Relaxed point defects in Bi2Si2O7 (C2/m)

Each is one defect in a periodic cell, named by the atoms that it adds and removes. Nearby atoms may have rearranged, and its site needn't be the most stable one. Unless it was free, the lattice is the bulk crystal's, which may come from another functional.

One O vacancy (Bi16O55Si16), relaxed in HSE06:
87
Lattice="5.3964 0 9.2708 7.0689 9.349 -0.0037 -7.0689 9.349 0.0037" pbc="T T T"
Bi 3.256 11.142 0.135
Bi -0.276 2.89 0.198
Bi -0.354 12.202 0.196
Bi -3.999 11.008 0.356
O -1.93 6.235 1.037
O 5.122 6.225 1.038
O 1.558 7.805 1.032
O 1.522 17.227 0.968
O 1.485 10.489 1.205
O 4.977 12.92 1.235
O 0.68 4.945 1.267
O -2.838 9.065 1.259
O 4.232 9.112 1.255
O -2.133 12.906 1.286
O 0.697 14.295 1.27
Si -5.815 9.229 1.848
Si -2.364 4.983 1.985
Si 4.692 4.979 2.002
Si 1.177 9.088 1.955
O 6.711 9.372 2.144
O -0.41 9.05 2.311
O 3.117 14.479 2.343
O 3.106 5.156 2.376
Si 5.143 9.18 2.617
Si 1.511 4.966 2.679
Si -1.997 9.082 2.668
Si 1.521 14.328 2.676
O 1.238 3.512 3.346
O 2.016 18.521 3.306
O -1.527 4.935 3.396
O 5.542 4.95 3.408
O 2.022 9.099 3.358
O -2.339 10.487 3.4
O 4.737 10.546 3.392
O 1.25 12.926 3.437
O -2.357 7.808 3.609
O 4.905 7.888 3.565
O 1.082 15.595 3.614
O 1.068 6.196 3.66
Bi 6.455 12.219 4.439
Bi 2.946 1.804 4.503
Bi 2.921 11.136 4.484
Bi -0.595 12.248 4.467
Bi 2.486 16.935 4.728
Bi 6.026 6.472 4.845
Bi 2.483 7.564 4.773
Bi -1.085 6.428 4.862
O 7.784 10.869 5.645
O 4.31 3.127 5.682
O 0.721 10.861 5.674
O 4.289 12.456 5.658
O 7.767 8.191 5.831
O 3.391 0.248 5.902
O 4.135 5.8 5.906
O 0.731 8.178 5.888
O 3.382 9.574 5.886
O -0.161 13.727 5.937
O 6.913 13.749 5.88
O 4.097 15.116 5.869
Si 3.859 4.381 6.623
Si 0.362 9.587 6.615
Si 7.417 9.587 6.577
Si 3.834 13.701 6.616
O -1.237 9.598 6.927
O 5.823 9.582 6.896
O 2.266 4.208 6.953
O 2.253 13.514 6.973
Si 4.246 0.247 7.302
Si 4.24 9.588 7.288
Si 0.673 13.663 7.349
Si 7.742 13.703 7.295
O 0.4 5.768 8.034
O 3.908 8.185 8.034
O 8.243 9.591 7.992
O 4.675 13.746 8.024
O 4.672 4.402 8.054
O 7.493 5.736 8.083
O 1.156 9.574 8.05
O 3.919 17.551 8.057
O 3.888 1.535 8.23
O 3.895 10.86 8.218
O 7.302 12.442 8.227
O 0.181 12.418 8.294
Bi 5.655 6.449 9.084
Bi 2.114 7.539 9.083
Bi 9.183 7.561 9.119
Bi 5.631 15.779 9.085
